Relaxed structures from a DFT study of interstitial H in amorphous InGaZnO4 of low density (5.53 g/cm³)

They can include metastable forms and reference structures, such as a clean host or a free molecule. Learned potentials proposed many of the starting structures, and made any amorphous part.

A periodic cell (Ga24HIn24O96Zn24, charge -1), relaxed in r2SCAN:
169
Lattice="13.1141 0 0 0 13.1141 0 0 0 13.1141" pbc="T T T"
Ga 7.252 3.422 0.066
O 5.475 3.01 0.362
O 11.46 6.044 0.445
In 9.409 6.298 0.442
O 11.837 9.896 0.406
O 11.976 0.458 0.516
O 7.832 1.67 0.626
O 3.51 5.354 0.638
Zn 0.65 10.087 0.614
O 2.149 2.289 0.732
Zn 1.901 4.19 0.868
O 6.029 12.175 0.898
O 3.773 8.323 1.012
O 6.546 9.243 0.975
Ga 4.771 9.943 1.02
O 8.164 4.628 1.123
In 7.724 11.014 1.103
O 2.224 12.312 1.304
O 6.09 6.537 1.691
Ga 4.269 6.704 1.655
Ga 2.576 0.917 1.854
O 9.766 0.471 1.955
In 10.765 9.149 2.037
O 4.419 1.043 2.107
Zn 4.675 3.067 2.119
Zn 12.291 5.832 2.215
O 9.326 7.57 2.169
O 9.432 10.673 2.167
Ga 11.58 0.691 2.304
Ga 8.323 1.509 2.424
O 1.248 9.789 2.422
O 0.827 4.651 2.464
O 12.359 7.756 2.479
O 4.241 10.753 2.612
Ga 2.435 11.144 2.737
O 11.726 2.458 2.872
Ga 7.578 4.522 2.943
In 7.309 7.778 2.944
In 5.421 12.545 2.993
O 1.591 1.297 3.321
Zn 0.46 2.801 3.338
O 8.831 3.077 3.275
O 3.325 6.57 3.251
O 6.97 11.145 3.269
O 6.023 3.72 3.36
O 7.079 0.761 3.528
O 3.31 3.667 3.497
Ga 2.24 5.128 3.603
Ga 0.133 8.92 3.59
O 12.334 12.801 3.59
O 11.152 5.188 3.691
Ga 10.537 3.467 3.838
O 8.002 5.982 3.916
Zn 9.849 6.622 3.864
O 5.536 8.254 3.943
O 11.672 9.89 3.943
Zn 8.784 10.94 3.996
O 2.059 11.66 4.432
O 8.104 9.088 4.529
Ga 4.409 7.068 4.674
Ga 11.54 11.563 4.687
In 6.097 10.04 4.812
In 0.913 0.213 4.994
In 4.742 3.593 5.071
O 9.841 11.96 5.21
Ga 6.703 1.022 5.293
O 4.887 1.521 5.339
O 1.618 5.513 5.28
O 0.475 8.251 5.253
O 4.969 11.788 5.283
O 0.248 2.202 5.408
O 10.369 7.274 5.621
O 10.417 3.434 5.701
O 4.888 5.611 5.663
O 3.388 8.123 5.765
Ga 1.794 7.238 6.021
Zn 3.109 11.573 5.982
O 12.726 11.951 6.061
O 7.149 2.571 6.164
Zn 1.321 3.726 6.177
Zn 8.845 8.46 6.188
In 11.025 5.385 6.443
Zn 11.972 8.227 6.355
O 7.296 12.819 6.46
H 7.478 4.951 6.68
Zn 3.581 1.28 6.777
O 3.085 3.225 6.763
O 2.115 0.085 6.903
O 6.054 9.696 6.882
In 11.945 2.214 6.954
O 12.717 4.198 7.066
In 8.818 3.101 7.225
In 9.196 12.388 7.229
Zn 4.385 8.791 7.303
In 6.105 5.848 7.377
O 8.934 10.123 7.385
In 5.67 11.848 7.457
O 10.088 1.424 7.562
O 7.815 7.457 7.583
O 3.602 10.59 7.597
O 11.98 6.752 7.742
O 11.925 9.502 7.74
Ga 12.573 11.22 7.717
Zn 6.09 2.108 7.786
O 1.66 7.082 7.805
O 9.661 4.854 7.982
O 4.951 0.623 8.172
Zn 0.38 5.642 8.152
O 5.35 3.917 8.274
O 10.967 11.898 8.388
O 4.761 7.247 8.497
O 12.636 1.172 8.64
In 7.354 9.416 8.589
Ga 8.71 6.23 8.711
Zn 10.352 9.988 8.789
In 3.36 3.756 8.866
O 7.553 2.667 8.982
O 0.82 11.359 8.952
Ga 2.638 10.784 9.125
In 1.425 0.42 9.155
Zn 2.865 7.396 9.206
O 1.53 4.612 9.268
O 6.447 11.181 9.266
O 8.694 13.085 9.366
O 7.062 5.676 9.469
Zn 11.698 7.56 9.464
In 10.812 0.513 9.622
O 2.908 1.919 9.717
O 9.759 7.233 9.796
Ga 6.397 4.017 9.989
O 2.455 9.207 10.069
O 3.061 12.265 10.058
Zn 4.62 0.385 10.166
Zn 5.841 7.098 10.199
O 9.182 10.009 10.328
Ga 7.991 1.552 10.431
O 7.055 8.525 10.418
Zn 7.793 11.784 10.558
O 4.603 4.315 10.703
O 11.976 9.146 10.66
O 12.704 6.375 10.79
Zn 0.629 9.862 10.827
Ga 1.105 5.412 10.875
O 2.606 6.569 10.998
O 6.511 0.556 11.08
Ga 8.746 8.118 11.1
O 0.762 0.884 11.206
O 9.724 1.591 11.195
O 7.41 3.312 11.377
O 11.342 12.359 11.355
In 2.353 2.103 11.777
Ga 3.872 5.445 11.934
O 4.923 7.063 11.897
In 10.568 10.42 11.883
O 1.827 4.187 12.022
O 3.855 0.613 12.109
In 3.084 8.462 12.11
O 7.955 6.727 12.189
O 0.942 11.334 12.184
Ga 12.939 12.824 12.225
Zn 2.898 11.989 12.298
In 12.172 7.706 12.414
O 10.002 8.348 12.505
O 1.015 8.549 12.525
O 3.932 10.369 12.537
O 8.784 11.721 12.474
In 9.863 0.42 12.902
In 5.695 0.894 13.089
Zn 6.446 7.488 13.082

A periodic cell (Ga24HIn24O96Zn24, charge -1), relaxed in HSE06:
169
Lattice="13.1141 0 0 0 13.1141 0 0 0 13.1141" pbc="T T T"
Ga 7.312 3.402 0.071
O 5.556 2.947 0.414
O 11.438 6.058 0.414
O 11.813 9.926 0.418
O 11.946 0.466 0.504
In 9.398 6.305 0.452
O 7.95 1.679 0.608
O 3.535 5.34 0.602
Zn 0.623 10.081 0.623
O 2.215 2.289 0.736
Zn 1.911 4.184 0.85
O 6.502 9.305 0.901
O 6.105 12.276 0.919
O 3.74 8.292 0.999
Ga 4.725 9.902 1.019
O 8.168 4.635 1.136
In 7.713 11.015 1.081
O 2.206 12.325 1.309
Ga 4.277 6.685 1.637
O 6.098 6.593 1.683
Ga 2.567 0.918 1.877
O 9.77 0.417 1.98
In 10.75 9.139 2.02
O 4.387 1.022 2.188
Zn 4.708 3.003 2.157
Zn 12.293 5.831 2.172
O 9.315 7.56 2.179
O 9.388 10.622 2.154
Ga 11.576 0.674 2.302
Ga 8.349 1.478 2.426
O 1.243 9.795 2.43
O 0.841 4.653 2.45
O 12.346 7.759 2.459
O 4.232 10.77 2.579
Ga 2.427 11.154 2.733
O 11.707 2.433 2.887
Ga 7.598 4.488 2.959
In 7.322 7.727 3.005
In 5.441 12.54 2.973
O 3.349 6.543 3.236
O 1.55 1.303 3.316
Zn 0.434 2.81 3.324
O 8.837 3.05 3.278
O 6.954 11.134 3.276
O 6.017 3.748 3.382
O 7.08 0.771 3.528
O 3.305 3.661 3.515
Ga 2.242 5.123 3.596
O 11.14 5.166 3.608
Ga 0.115 8.915 3.576
O 12.335 12.791 3.585
Ga 10.536 3.465 3.846
O 8.023 5.947 3.928
Zn 9.874 6.598 3.869
O 11.661 9.89 3.918
O 5.546 8.248 3.959
Zn 8.78 10.92 3.982
O 2.076 11.692 4.421
O 8.094 9.073 4.541
Ga 4.404 7.065 4.666
Ga 11.542 11.555 4.676
In 6.094 10.039 4.813
In 0.906 0.216 4.988
In 4.721 3.616 5.074
O 0.463 8.236 5.231
O 9.844 11.936 5.205
Ga 6.733 1.048 5.293
O 1.619 5.515 5.268
O 4.977 11.785 5.303
O 4.933 1.578 5.407
O 0.244 2.197 5.427
O 10.376 7.241 5.636
O 10.431 3.471 5.71
O 4.872 5.618 5.67
O 3.379 8.118 5.745
Ga 1.788 7.241 6.005
Zn 3.109 11.589 5.986
O 12.735 11.935 6.043
O 7.219 2.571 6.176
Zn 1.321 3.729 6.177
Zn 8.846 8.441 6.194
Zn 11.982 8.213 6.366
In 11.012 5.381 6.507
O 7.313 12.833 6.456
H 7.442 4.983 6.692
Zn 3.58 1.293 6.797
O 3.078 3.235 6.787
O 2.115 0.097 6.89
O 6.044 9.698 6.874
In 11.971 2.22 6.978
O 12.719 4.198 7.092
In 9.204 12.382 7.211
In 8.852 3.084 7.255
Zn 4.371 8.796 7.286
In 6.072 5.84 7.395
O 8.931 10.122 7.387
In 5.686 11.862 7.438
O 10.124 1.433 7.556
O 7.802 7.461 7.592
O 3.584 10.581 7.598
O 11.915 9.509 7.729
Ga 12.572 11.217 7.7
Zn 6.103 2.124 7.767
O 11.987 6.749 7.756
O 1.659 7.1 7.787
O 9.628 4.856 8.001
O 4.966 0.626 8.171
Zn 0.4 5.651 8.155
O 5.34 3.912 8.301
O 10.969 11.91 8.36
O 4.743 7.252 8.493
In 7.347 9.421 8.562
O 12.641 1.173 8.66
Ga 8.678 6.237 8.723
Zn 10.35 10.007 8.785
In 3.36 3.736 8.882
O 0.814 11.362 8.934
O 7.557 2.675 8.987
Ga 2.623 10.776 9.119
In 1.416 0.41 9.171
Zn 2.842 7.383 9.216
O 6.462 11.187 9.234
O 1.578 4.658 9.274
O 8.71 13.092 9.341
O 7.042 5.681 9.485
Zn 11.686 7.54 9.48
In 10.819 0.501 9.619
O 2.882 1.917 9.726
O 9.746 7.234 9.792
Ga 6.4 4.016 10
O 3.043 12.259 10.047
Zn 4.607 0.372 10.149
O 2.435 9.205 10.074
Zn 5.848 7.14 10.18
O 9.197 10.028 10.339
Ga 8.006 1.551 10.416
O 7.08 8.543 10.393
Zn 7.827 11.772 10.523
O 4.607 4.308 10.727
O 11.968 9.143 10.663
O 12.714 6.373 10.789
Zn 0.612 9.871 10.838
Ga 1.101 5.394 10.894
O 2.602 6.559 11.03
O 6.528 0.562 11.062
Ga 8.76 8.134 11.097
O 0.77 0.864 11.22
O 9.732 1.573 11.18
O 11.349 12.349 11.331
O 7.415 3.31 11.381
In 2.337 2.091 11.787
Ga 3.928 5.494 11.919
O 4.93 7.108 11.879
In 10.57 10.434 11.892
O 1.703 4.128 12.033
O 3.865 0.612 12.093
In 3.044 8.466 12.111
O 7.967 6.762 12.201
O 0.922 11.336 12.196
Ga 12.917 12.822 12.225
Zn 2.878 11.997 12.313
In 12.157 7.704 12.393
O 10.012 8.363 12.502
O 0.986 8.545 12.532
O 8.801 11.733 12.482
O 3.886 10.361 12.552
In 9.837 0.442 12.914
In 5.717 0.9 13.031
Zn 6.455 7.54 13.073

A periodic cell (Ga24HIn24O96Zn24, charge -1), relaxed in r2SCAN:
169
Lattice="13.1141 0 0 0 13.1141 0 0 0 13.1141" pbc="T T T"
Ga 7.358 3.41 0.037
O 5.591 3.019 0.317
In 9.406 6.358 0.361
O 11.784 9.827 0.406
O 11.985 0.436 0.549
O 11.459 6.089 0.479
O 7.951 1.678 0.608
Zn 0.6 10.07 0.615
O 3.429 5.337 0.659
O 2.527 2.488 0.779
Zn 1.703 4.253 0.847
O 6.088 12.27 0.904
O 6.538 9.245 1.002
O 8.194 4.687 1.069
O 3.711 8.308 1.094
Ga 4.736 9.895 1.07
In 7.721 11.039 1.103
O 2.284 12.363 1.266
O 6.073 6.529 1.661
Ga 4.241 6.671 1.666
Ga 2.614 0.976 1.814
O 9.793 0.472 2.02
Zn 4.532 3.137 1.964
O 9.312 7.591 2.117
In 10.78 9.154 2.103
O 4.437 1.09 2.156
Zn 12.273 5.865 2.249
O 9.429 10.669 2.17
Ga 11.616 0.705 2.332
Ga 8.348 1.529 2.429
O 1.236 9.845 2.415
O 0.783 4.689 2.538
O 12.357 7.764 2.585
O 4.268 10.786 2.633
Ga 2.454 11.193 2.7
O 11.745 2.496 2.824
Ga 7.518 4.578 2.855
In 7.285 7.819 2.893
In 5.454 12.622 2.983
O 1.467 1.246 3.183
O 8.8 3.143 3.235
O 5.937 3.792 3.224
O 3.405 6.488 3.32
O 6.966 11.211 3.265
Zn 0.47 2.827 3.386
O 7.112 0.837 3.578
O 3.232 3.623 3.572
Ga 2.221 5.125 3.65
Ga 0.175 8.962 3.626
O 12.307 12.838 3.669
Ga 10.521 3.43 3.798
O 11.146 5.186 3.825
Zn 9.801 6.638 3.814
O 7.962 6.009 3.87
O 5.503 8.263 3.906
O 11.698 9.913 3.983
Zn 8.774 10.993 3.981
O 8.059 9.14 4.449
O 2.091 11.657 4.413
Ga 4.495 7.023 4.716
Ga 11.544 11.574 4.745
In 6.036 10.065 4.755
In 0.953 0.199 4.966
In 4.778 3.59 4.997
O 9.832 11.937 5.247
Ga 6.729 1.15 5.332
O 1.609 5.525 5.329
O 0.542 8.31 5.291
O 4.99 11.832 5.314
O 4.91 1.556 5.391
O 0.359 2.196 5.405
O 10.361 7.332 5.532
O 10.505 3.236 5.637
O 5.159 5.58 5.672
O 3.457 7.984 5.863
Zn 3.123 11.612 5.996
Ga 1.792 7.232 6.091
Zn 8.845 8.503 6.063
O 12.754 11.924 6.105
O 7.115 2.776 6.189
Zn 1.385 3.731 6.231
In 11.145 5.33 6.181
Zn 11.957 8.227 6.286
O 7.341 12.975 6.51
O 3.164 3.3 6.828
O 6.002 9.711 6.828
O 2.156 0.089 6.856
Zn 3.584 1.336 6.856
In 12.031 2.138 6.937
O 12.729 4.143 7.045
In 8.929 2.977 7.16
O 7.688 7.389 7.282
In 9.21 12.368 7.253
Zn 4.361 8.803 7.377
O 8.923 10.066 7.363
In 5.7 11.916 7.425
O 9.548 4.931 7.508
In 5.972 5.957 7.518
O 10.168 1.347 7.566
O 11.957 6.69 7.605
O 3.568 10.575 7.601
Ga 12.581 11.152 7.745
O 11.934 9.418 7.772
Zn 6.092 2.225 7.852
O 1.616 7.063 7.871
O 5.009 0.684 8.187
Zn 0.31 5.605 8.195
Ga 8.856 6.366 8.365
O 10.969 11.821 8.405
O 5.365 4.021 8.52
In 7.285 9.385 8.479
O 4.712 7.271 8.636
O 12.662 1.112 8.66
Zn 10.307 9.932 8.804
O 7.676 2.683 8.942
In 3.294 3.73 8.963
O 0.825 11.32 8.982
In 1.417 0.363 9.242
O 7.331 5.662 9.154
Ga 2.653 10.739 9.155
O 6.469 11.173 9.199
O 1.433 4.57 9.316
Zn 2.786 7.343 9.31
Zn 11.812 7.685 9.297
O 8.731 13.056 9.351
O 9.782 7.432 9.495
In 10.862 0.448 9.644
O 2.887 1.805 9.602
Ga 6.709 4.125 9.994
Zn 4.552 0.448 10.146
O 2.436 9.178 10.116
O 3.082 12.204 10.1
O 7.053 8.404 10.24
Zn 5.932 6.9 10.326
Ga 8.061 1.521 10.404
O 9.122 10.03 10.357
Zn 7.785 11.775 10.53
O 11.964 9.217 10.625
O 12.669 6.451 10.659
Zn 0.615 9.914 10.84
H 5.747 5.157 10.917
Ga 0.98 5.34 10.943
O 6.572 0.552 11.049
Ga 8.756 8.114 10.953
O 3.754 3.871 11.074
O 2.516 6.489 11.092
O 9.788 1.541 11.181
O 0.876 0.894 11.302
O 7.608 3.28 11.356
O 11.405 12.34 11.37
In 2.421 2.296 11.764
In 10.559 10.425 11.882
Ga 3.885 5.444 11.963
O 4.838 7.119 11.961
O 3.873 0.658 12.073
O 7.917 6.755 12.09
O 1.063 4.05 12.19
In 3.034 8.451 12.163
O 0.948 11.328 12.225
In 12.154 7.693 12.33
Zn 2.927 12.019 12.301
Ga 12.982 12.848 12.261
O 10.016 8.256 12.356
O 0.973 8.539 12.539
O 8.818 11.729 12.497
O 3.915 10.353 12.594
In 9.875 0.436 12.942
In 5.72 0.928 13.023
Zn 6.439 7.487 13.077

A periodic cell (Ga24HIn24O96Zn24, charge -1), relaxed in HSE06:
169
Lattice="13.1141 0 0 0 13.1141 0 0 0 13.1141" pbc="T T T"
Ga 7.411 3.391 0.036
O 5.667 2.919 0.35
In 9.393 6.379 0.364
O 11.77 9.843 0.416
O 11.968 0.44 0.549
O 11.435 6.1 0.467
O 8.074 1.699 0.595
O 3.468 5.323 0.636
Zn 0.583 10.049 0.627
O 2.593 2.471 0.781
Zn 1.752 4.235 0.845
O 6.16 12.358 0.928
O 6.522 9.283 0.975
O 8.185 4.701 1.064
O 3.699 8.279 1.082
Ga 4.715 9.859 1.072
In 7.725 11.045 1.1
O 2.292 12.375 1.256
O 6.084 6.571 1.651
Ga 4.255 6.652 1.655
Ga 2.588 0.976 1.849
Zn 4.568 3.051 1.975
O 9.803 0.438 2.051
O 9.305 7.591 2.124
In 10.773 9.151 2.093
Zn 12.268 5.87 2.234
O 9.393 10.622 2.183
Ga 11.618 0.709 2.339
O 4.36 1.077 2.332
Ga 8.38 1.518 2.43
O 1.241 9.849 2.425
O 0.795 4.696 2.517
O 12.354 7.773 2.568
O 4.27 10.796 2.603
Ga 2.459 11.201 2.685
O 11.708 2.499 2.836
Ga 7.515 4.572 2.85
In 7.288 7.81 2.913
In 5.472 12.625 2.965
O 1.359 1.245 3.134
O 8.794 3.147 3.229
O 5.913 3.829 3.22
O 3.433 6.455 3.309
O 6.949 11.213 3.282
Zn 0.428 2.852 3.387
O 7.115 0.86 3.567
O 3.197 3.607 3.614
Ga 2.218 5.124 3.644
Ga 0.164 8.962 3.617
O 12.288 12.841 3.682
Ga 10.504 3.451 3.81
O 11.144 5.194 3.809
Zn 9.8 6.63 3.822
O 7.958 6.002 3.861
O 5.504 8.263 3.91
O 11.693 9.915 3.959
Zn 8.765 10.975 3.986
O 2.115 11.706 4.382
O 8.036 9.129 4.462
Ga 4.498 7.015 4.709
Ga 11.542 11.563 4.741
In 6.023 10.063 4.755
In 0.938 0.205 4.947
In 4.758 3.608 4.984
Ga 6.77 1.183 5.324
O 1.599 5.531 5.312
O 0.529 8.303 5.279
O 4.992 11.824 5.342
O 9.835 11.909 5.256
O 0.347 2.195 5.413
O 4.966 1.621 5.471
O 10.504 3.285 5.649
O 10.353 7.314 5.551
O 5.157 5.578 5.681
O 3.447 7.966 5.841
Zn 3.11 11.624 5.994
Ga 1.783 7.231 6.078
Zn 8.824 8.482 6.072
O 12.769 11.889 6.085
O 7.186 2.782 6.193
Zn 1.383 3.735 6.218
In 11.127 5.336 6.219
Zn 11.958 8.217 6.301
O 7.362 12.991 6.494
O 2.152 0.104 6.815
O 5.984 9.701 6.818
Zn 3.573 1.347 6.863
O 3.145 3.307 6.856
In 12.046 2.157 6.954
O 12.728 4.15 7.048
In 8.957 2.99 7.19
In 9.223 12.386 7.238
O 7.665 7.364 7.287
Zn 4.337 8.805 7.353
O 8.906 10.059 7.367
In 5.725 11.942 7.394
O 10.197 1.366 7.546
In 5.946 5.952 7.53
O 9.553 4.935 7.565
O 11.963 6.687 7.614
O 3.511 10.547 7.589
Ga 12.574 11.142 7.729
Zn 6.103 2.242 7.822
O 11.916 9.419 7.776
O 1.623 7.057 7.855
O 5.02 0.689 8.187
Zn 0.32 5.603 8.199
Ga 8.822 6.366 8.392
O 10.971 11.832 8.376
O 5.354 4.018 8.531
In 7.263 9.392 8.456
O 4.697 7.272 8.627
O 12.662 1.126 8.678
Zn 10.29 9.952 8.798
O 7.678 2.693 8.944
In 3.284 3.711 8.971
O 0.804 11.332 8.97
Ga 2.614 10.726 9.139
O 7.292 5.671 9.173
O 6.471 11.187 9.154
In 1.383 0.356 9.282
O 1.447 4.579 9.327
Zn 2.765 7.344 9.315
Zn 11.79 7.666 9.312
O 8.766 13.072 9.315
O 9.764 7.439 9.497
In 10.88 0.431 9.642
O 2.857 1.793 9.6
Ga 6.697 4.121 10.003
Zn 4.48 0.434 10.089
O 2.412 9.178 10.122
O 3.038 12.184 10.095
O 7.069 8.429 10.218
Zn 5.922 6.945 10.308
Ga 8.112 1.536 10.386
O 9.132 10.058 10.375
Zn 7.79 11.801 10.484
O 11.961 9.201 10.638
O 12.67 6.43 10.673
Zn 0.603 9.909 10.866
O 6.68 0.506 11.037
H 5.746 5.132 10.964
Ga 0.981 5.32 10.956
Ga 8.762 8.143 10.953
O 3.748 3.858 11.072
O 2.511 6.481 11.099
O 9.826 1.527 11.169
O 0.902 0.883 11.341
O 11.437 12.326 11.346
O 7.611 3.268 11.351
In 2.442 2.284 11.777
Ga 3.897 5.444 11.939
O 4.833 7.131 11.937
In 10.567 10.437 11.89
O 3.924 0.644 12.029
O 7.923 6.798 12.096
O 1.081 4.029 12.198
In 3.014 8.443 12.163
O 0.937 11.322 12.244
In 12.142 7.684 12.32
Zn 2.924 12.013 12.31
Ga 12.978 12.843 12.276
O 10.022 8.268 12.356
O 8.865 11.736 12.539
O 0.959 8.521 12.55
O 3.897 10.334 12.602
In 5.792 0.902 12.917
In 9.874 0.454 12.955
Zn 6.431 7.52 13.064

A periodic cell (Ga24HIn24O96Zn24, charge -1), relaxed in r2SCAN:
169
Lattice="13.1141 0 0 0 13.1141 0 0 0 13.1141" pbc="T T T"
Ga 7.234 3.404 0.02
O 5.48 2.984 0.403
O 11.463 6.043 0.414
In 9.416 6.308 0.392
O 11.818 9.922 0.415
O 11.962 0.467 0.527
O 7.848 1.664 0.605
O 3.488 5.379 0.621
Zn 0.626 10.113 0.633
O 2.207 2.305 0.753
Zn 1.883 4.197 0.863
O 6.005 12.162 0.916
O 3.795 8.328 1.04
O 6.561 9.244 1.02
O 8.146 4.637 1.062
Ga 4.775 9.962 1.05
In 7.725 11.047 1.106
O 2.232 12.307 1.316
O 6.101 6.528 1.683
Ga 4.273 6.695 1.668
Ga 2.58 0.914 1.864
O 9.752 0.458 1.97
In 10.761 9.143 2.033
O 4.416 1.03 2.145
O 9.311 7.549 2.149
Zn 4.679 3.037 2.166
Zn 12.286 5.822 2.181
O 9.414 10.648 2.173
Ga 11.569 0.682 2.315
Ga 8.321 1.523 2.412
O 1.246 9.791 2.429
O 0.824 4.654 2.47
O 12.343 7.748 2.478
O 4.245 10.749 2.649
Ga 7.536 4.538 2.848
Ga 2.436 11.143 2.752
O 11.714 2.448 2.876
In 7.303 7.88 2.855
In 5.417 12.552 3.033
O 8.808 3.113 3.237
O 1.565 1.29 3.309
Zn 0.448 2.803 3.339
O 3.36 6.541 3.276
O 6.971 11.157 3.279
O 6.009 3.76 3.39
O 7.08 0.783 3.525
O 3.3 3.648 3.535
Ga 2.242 5.118 3.601
O 11.104 5.18 3.611
Ga 0.125 8.914 3.583
O 12.335 12.788 3.589
Ga 10.52 3.464 3.826
Zn 9.866 6.642 3.827
O 7.945 6 3.916
O 5.548 8.246 3.929
O 11.666 9.883 3.943
Zn 8.785 10.958 3.997
O 2.065 11.667 4.444
O 8.117 9.09 4.51
Ga 4.474 7.022 4.69
Ga 11.544 11.556 4.691
In 6.09 10.032 4.801
In 0.912 0.217 4.992
In 4.692 3.61 5.14
O 0.498 8.257 5.241
O 9.845 11.959 5.213
Ga 6.726 1.087 5.288
O 1.642 5.505 5.288
O 4.978 11.788 5.292
O 4.903 1.538 5.369
O 0.261 2.207 5.403
O 10.417 7.264 5.571
O 10.446 3.419 5.69
O 5.138 5.621 5.654
O 3.423 8.045 5.78
Ga 1.796 7.227 6.009
Zn 3.115 11.628 5.998
In 7.279 5.558 6.051
O 12.728 11.954 6.064
O 7.179 2.641 6.159
Zn 1.317 3.727 6.187
Zn 8.977 8.543 6.151
Zn 12.01 8.209 6.359
In 10.996 5.373 6.475
O 7.309 12.887 6.475
Zn 3.595 1.296 6.817
O 3.085 3.246 6.763
O 2.112 0.111 6.908
In 11.97 2.201 6.949
O 6.027 9.675 6.86
O 12.717 4.194 7.077
In 9.207 12.393 7.235
In 8.877 3.035 7.262
Zn 4.33 8.851 7.27
O 7.93 7.432 7.442
O 8.948 10.147 7.373
In 5.7 11.849 7.443
O 10.13 1.366 7.535
O 3.567 10.609 7.605
O 11.97 6.747 7.737
O 11.913 9.501 7.724
Ga 12.571 11.216 7.717
Zn 6.139 2.025 7.802
O 1.618 7.106 7.791
O 9.664 4.819 8.024
H 4.711 6.613 8.051
O 4.94 0.571 8.183
Zn 0.367 5.636 8.163
O 5.347 3.708 8.343
O 10.977 11.888 8.405
In 7.357 9.354 8.508
O 4.572 7.377 8.636
O 12.636 1.187 8.658
Ga 8.643 6.205 8.697
Zn 10.352 9.992 8.805
In 3.382 3.753 8.891
O 7.633 2.599 8.956
O 0.805 11.373 8.962
Ga 2.619 10.807 9.138
In 1.415 0.434 9.176
O 6.48 11.13 9.218
O 1.57 4.665 9.275
Zn 2.629 7.454 9.31
O 8.711 13.059 9.371
O 7.092 5.647 9.514
Zn 11.654 7.557 9.454
In 10.819 0.505 9.634
O 2.889 1.919 9.736
O 9.726 7.235 9.757
Ga 6.391 4.002 9.899
O 2.408 9.254 10.117
O 3.044 12.271 10.088
Zn 4.608 0.387 10.173
Zn 5.914 6.994 10.206
O 7.055 8.494 10.337
O 9.174 10.01 10.344
Ga 7.986 1.523 10.437
Zn 7.793 11.746 10.527
O 11.96 9.162 10.646
O 4.585 4.404 10.701
O 12.693 6.392 10.758
Zn 0.59 9.914 10.843
Ga 1.066 5.386 10.9
O 6.512 0.501 11.082
O 2.536 6.588 11.084
Ga 8.741 8.13 11.066
O 0.749 0.89 11.224
O 9.721 1.587 11.198
O 7.334 3.252 11.336
O 11.34 12.358 11.365
In 2.337 2.109 11.796
Ga 3.893 5.524 11.934
O 4.909 7.14 11.871
In 10.556 10.427 11.894
O 3.851 0.618 12.118
O 1.662 4.133 12.054
O 7.934 6.774 12.185
In 3.061 8.493 12.157
O 0.933 11.352 12.207
Ga 12.925 12.837 12.242
Zn 2.892 12 12.313
In 12.174 7.71 12.39
O 10.014 8.331 12.486
O 8.785 11.722 12.486
O 0.992 8.575 12.553
O 3.933 10.384 12.571
In 9.854 0.428 12.909
In 5.693 0.878 13.087
Zn 6.419 7.505 13.073
